Relaxed structures: AgHg2InTe4

In AgHg2InTe4, one Hg atom in 8 was replaced by Li, Al or Cd. All runs used one cell of 32 atoms, in which the atoms and the lattice relaxed.

AgHg2InTe4 (I-42m), relaxed in PBEsol:
{"group": "I-42m", "cell": {"a": 6.532, "c": 12.692}, "sites": [["Ag", "2a", 0, 0, 0], ["Hg", "4d", 0, 0.5, 0.25], ["In", "2b", 0, 0, 0.5], ["Te", "8i", 0.2459, 0.2459, 0.8778]]}

AgHg2InTe4 (I-42m), relaxed in HSE06:
{"group": "I-42m", "cell": {"a": 6.547, "c": 12.979}, "sites": [["Ag", "2a", 0, 0, 0], ["Hg", "4d", 0, 0.5, 0.25], ["In", "2b", 0, 0, 0.5], ["Te", "8i", 0.2494, 0.2494, 0.8772]]}

Li substituting for Hg in AgHg2InTe4 (I-42m), 1 in 8, relaxed in r2SCAN:
{"group": "I-4", "cell": {"a": 9.241, "c": 25.756}, "sites": [["Ag", "8g", 0.2441, 0.2502, 0.8769], ["Hg", "2b", 0, 0, 0.5], ["Hg", "2c", 0, 0.5, 0.25], ["Hg", "2d", 0, 0.5, 0.75], ["Hg", "4e", 0, 0, 0.2492], ["Hg", "4f", 0, 0.5, 0.5058], ["In", "8g", 0.2474, 0.2514, 0.6237], ["Li", "2a", 0, 0, 0], ["Te", "8g", 0.0014, 0.7492, 0.1854], ["Te", "8g", 0.0017, 0.7592, 0.9383], ["Te", "8g", 0.0037, 0.2525, 0.4367], ["Te", "8g", 0.004, 0.7508, 0.686]]}

Li substituting for Hg in AgHg2InTe4 (I-42m), 1 in 8, relaxed in PBEsol:
{"group": "I-4", "cell": {"a": 9.147, "c": 25.478}, "sites": [["Ag", "8g", 0.2438, 0.2497, 0.8768], ["Hg", "2b", 0, 0, 0.5], ["Hg", "2c", 0, 0.5, 0.25], ["Hg", "2d", 0, 0.5, 0.75], ["Hg", "4e", 0, 0, 0.2495], ["Hg", "4f", 0, 0.5, 0.5048], ["In", "8g", 0.2474, 0.2518, 0.6236], ["Li", "2a", 0, 0, 0], ["Te", "8g", 0.0008, 0.2406, 0.9387], ["Te", "8g", 0.0038, 0.7495, 0.1854], ["Te", "8g", 0.0063, 0.2523, 0.4366], ["Te", "8g", 0.0066, 0.7506, 0.6859]]}

Li substituting for Hg in AgHg2InTe4 (I-42m), 1 in 8, relaxed in HSE06:
{"group": "I-4", "cell": {"a": 9.218, "c": 25.832}, "sites": [["Ag", "8g", 0.2454, 0.2507, 0.8766], ["Hg", "2b", 0, 0, 0.5], ["Hg", "2c", 0, 0.5, 0.25], ["Hg", "2d", 0, 0.5, 0.75], ["Hg", "4e", 0, 0, 0.2492], ["Hg", "4f", 0, 0.5, 0.5054], ["In", "8g", 0.2478, 0.7481, 0.8765], ["Li", "2a", 0, 0, 0], ["Te", "8g", 0.0007, 0.7494, 0.1857], ["Te", "8g", 0.0011, 0.7589, 0.9383], ["Te", "8g", 0.002, 0.7508, 0.6863], ["Te", "8g", 0.0023, 0.2524, 0.437]]}

Al substituting for Hg in AgHg2InTe4 (I-42m), 1 in 8, relaxed in r2SCAN:
{"group": "I-4", "cell": {"a": 9.328, "c": 25.55}, "sites": [["Ag", "8g", 0.2432, 0.755, 0.1234], ["Al", "2a", 0, 0, 0], ["Hg", "2b", 0, 0, 0.5], ["Hg", "2c", 0, 0.5, 0.25], ["Hg", "2d", 0, 0.5, 0.75], ["Hg", "4e", 0, 0, 0.2575], ["Hg", "4f", 0, 0.5, 0.0033], ["In", "8g", 0.2415, 0.2493, 0.1251], ["Te", "8g", 0.0008, 0.7421, 0.6817], ["Te", "8g", 0.0009, 0.7654, 0.9409], ["Te", "8g", 0.0017, 0.2476, 0.4349], ["Te", "8g", 0.0037, 0.7551, 0.1887]]}

Al substituting for Hg in AgHg2InTe4 (I-42m), 1 in 8, relaxed in PBEsol:
{"group": "I-4", "cell": {"a": 9.218, "c": 25.382}, "sites": [["Ag", "8g", 0.2423, 0.2445, 0.8766], ["Al", "2a", 0, 0, 0], ["Hg", "2b", 0, 0, 0.5], ["Hg", "2c", 0, 0.5, 0.25], ["Hg", "2d", 0, 0.5, 0.75], ["Hg", "4e", 0, 0, 0.2557], ["Hg", "4f", 0, 0.5, 0.005], ["In", "8g", 0.2436, 0.2503, 0.1255], ["Te", "8g", 0.001, 0.2392, 0.9409], ["Te", "8g", 0.005, 0.7439, 0.6826], ["Te", "8g", 0.0065, 0.2471, 0.4347], ["Te", "8g", 0.0068, 0.7542, 0.1881]]}

Al substituting for Hg in AgHg2InTe4 (I-42m), 1 in 8, relaxed in HSE06:
{"group": "I-4", "cell": {"a": 9.262, "c": 25.924}, "sites": [["Ag", "8g", 0.2442, 0.2451, 0.8768], ["Al", "2a", 0, 0, 0], ["Hg", "2b", 0, 0, 0.5], ["Hg", "2c", 0, 0.5, 0.25], ["Hg", "2d", 0, 0.5, 0.75], ["Hg", "4e", 0, 0, 0.2557], ["Hg", "4f", 0, 0.5, 0.0048], ["In", "8g", 0.2426, 0.2494, 0.1256], ["Te", "8g", 0.0002, 0.7439, 0.683], ["Te", "8g", 0.0006, 0.2473, 0.4352], ["Te", "8g", 0.0028, 0.7629, 0.9413], ["Te", "8g", 0.0035, 0.7544, 0.1883]]}

Cd substituting for Hg in AgHg2InTe4 (I-42m), 1 in 8, relaxed in r2SCAN:
{"group": "I-4", "cell": {"a": 9.308, "c": 25.738}, "sites": [["Ag", "8g", 0.2486, 0.2495, 0.8752], ["Cd", "2a", 0, 0, 0], ["Hg", "2b", 0, 0, 0.5], ["Hg", "2c", 0, 0.5, 0.25], ["Hg", "2d", 0, 0.5, 0.75], ["Hg", "4e", 0, 0, 0.2502], ["Hg", "4f", 0, 0.5, 0.0004], ["In", "8g", 0.2496, 0.7502, 0.3749], ["Te", "8g", 0.0001, 0.2497, 0.9365], ["Te", "8g", 0.0014, 0.7501, 0.1861], ["Te", "8g", 0.0019, 0.7499, 0.686], ["Te", "8g", 0.002, 0.2498, 0.436]]}

Cd substituting for Hg in AgHg2InTe4 (I-42m), 1 in 8, relaxed in PBEsol:
{"group": "I-4", "cell": {"a": 9.234, "c": 25.393}, "sites": [["Ag", "8g", 0.2488, 0.2498, 0.8752], ["Cd", "2a", 0, 0, 0], ["Hg", "2b", 0, 0, 0.5], ["Hg", "2c", 0, 0.5, 0.25], ["Hg", "2d", 0, 0.5, 0.75], ["Hg", "4e", 0, 0, 0.25], ["Hg", "4f", 0, 0.5, 0.0004], ["In", "8g", 0.2496, 0.7501, 0.3749], ["Te", "8g", 0.003, 0.2498, 0.9364], ["Te", "8g", 0.0042, 0.75, 0.1861], ["Te", "8g", 0.0043, 0.75, 0.686], ["Te", "8g", 0.0046, 0.2497, 0.436]]}

Cd substituting for Hg in AgHg2InTe4 (I-42m), 1 in 8, relaxed in HSE06:
{"group": "I-4", "cell": {"a": 9.26, "c": 25.955}, "sites": [["Ag", "8g", 0.2495, 0.25, 0.8751], ["Cd", "2a", 0, 0, 0], ["Hg", "2b", 0, 0, 0.5], ["Hg", "2c", 0, 0.5, 0.25], ["Hg", "2d", 0, 0.5, 0.75], ["Hg", "4e", 0, 0, 0.2499], ["Hg", "4f", 0, 0.5, 0.0001], ["In", "8g", 0.2497, 0.7502, 0.3749], ["Te", "8g", 0.0003, 0.75, 0.9364], ["Te", "8g", 0.0006, 0.75, 0.1863], ["Te", "8g", 0.0007, 0.7501, 0.6864], ["Te", "8g", 0.0008, 0.2499, 0.4363]]}
